Relaxed crystal structures

CuZn2InSe4 (I-4), relaxed in r2SCAN+rVV10:
{"group": "I-4", "cell": {"a": 5.714, "c": 11.413}, "sites": [["Zn", "2a", 0, 0, 0], ["Zn", "2c", 0, 0.5, 0.25], ["In", "2b", 0, 0, 0.5], ["Cu", "2d", 0, 0.5, 0.75], ["Se", "8g", 0.2354, 0.2417, 0.8677]]}
